Relaxed surfaces of GaFe4S8 (F-43m)

Miller indices refer to the conventional cell with roughly a = 9.6 Å. A slab's termination, or an adsorbate's site, needn't be the most stable one. Unless it was free, the lattice is the bulk crystal's, which may come from another functional.

A (100) slab (12 Fe, 3 Ga and 24 S atoms, net moment 21.1 μB), relaxed in r2SCAN:
39
Lattice="6.7744 0 0 0 6.7744 0 0 0 26.3495" pbc="T T F"
S 1.915 0 7.035
S 4.86 0 7.035
S 1.845 3.387 7.317
S 4.929 3.387 7.317
Fe 3.387 1.774 7.559
Fe 3.387 5.001 7.559
Ga 0 0 8.288
Fe 1.855 3.387 9.57
Fe 4.92 3.387 9.57
S 0 1.857 9.692
S 0 4.917 9.692
S 3.387 1.804 9.776
S 3.387 4.971 9.776
S 1.506 3.387 11.872
S 5.268 3.387 11.872
S 1.596 0 12.049
S 5.179 0 12.049
Fe 0 1.533 12.076
Fe 0 5.242 12.076
Ga 3.387 3.387 13.175
Fe 1.533 0 14.274
Fe 5.242 0 14.274
S 0 1.596 14.3
S 0 5.179 14.3
S 3.387 1.506 14.478
S 3.387 5.268 14.478
S 1.804 3.387 16.574
S 4.971 3.387 16.574
S 1.857 0 16.658
S 4.917 0 16.658
Fe 3.387 1.855 16.779
Fe 3.387 4.92 16.779
Ga 0 0 18.062
Fe 1.774 3.387 18.79
Fe 5.001 3.387 18.79
S 3.387 1.845 19.033
S 3.387 4.929 19.033
S 0 1.915 19.315
S 0 4.86 19.315

A (210) slab (20 Fe, 5 Ga and 40 S atoms, net moment 35 μB), relaxed in r2SCAN:
65
Lattice="9.5805 0 0 -4.7902 10.7113 0 0 0 26.2362" pbc="T T F"
S 1.53 8.122 7.133
S 5.822 8.206 7.4
Fe 3.605 8.344 7.854
S -1.363 10.401 8.289
S 3.719 10.393 8.593
Fe -3.623 10.084 8.67
Ga 0.053 8.616 8.766
S 1.38 1.592 9.177
S -1.396 6.932 9.408
S 5.871 1.548 9.489
Fe 5.929 7.367 9.499
S 3.701 7.041 9.603
Fe 3.646 1.464 9.724
S -1.394 3.878 10.322
S 3.687 3.58 10.427
Fe 3.754 9.141 10.518
Fe 5.902 3.43 10.661
S -3.682 9.201 10.682
S 1.334 9.169 10.665
Ga -0.024 2.175 10.901
S 6.099 5.837 11.272
Fe 5.849 0.622 11.546
S 8.222 0.394 11.633
Fe -1.116 5.939 11.558
S 1.103 5.94 11.575
S 3.656 0.487 11.675
Fe 3.696 2.536 12.445
S 3.47 8.224 12.618
S 5.897 2.531 12.686
S 1.317 2.744 12.694
S -1.132 7.897 12.656
Fe 1.087 7.889 12.66
Ga 4.827 6.427 13.118
S 1.317 10.109 13.542
S 3.47 4.629 13.618
S -1.132 4.956 13.581
Fe 1.087 4.965 13.576
S -3.684 10.322 13.55
Fe 3.696 10.317 13.792
S 3.432 1.748 14.603
S 8.446 1.655 14.561
Fe 1.059 1.52 14.69
Fe -1.116 6.915 14.678
S 1.103 6.914 14.661
S 6.099 7.017 14.964
Ga -0.024 10.678 15.335
S 1.334 3.684 15.572
S 5.899 3.652 15.554
Fe -3.678 9.423 15.575
Fe 3.754 3.713 15.719
S 3.687 9.274 15.809
S -1.394 8.976 15.914
Fe 8.436 0.678 16.512
S 3.701 5.813 16.633
S 1.08 0.594 16.747
Fe 5.929 5.487 16.737
S -1.396 5.922 16.828
S 6.17 0.551 17.059
Ga 0.053 4.238 17.47
S 3.719 2.461 17.643
Fe 5.958 2.77 17.566
S 8.218 2.453 17.947
Fe 3.605 4.51 18.382
S 5.822 4.648 18.836
S 1.53 4.732 19.103
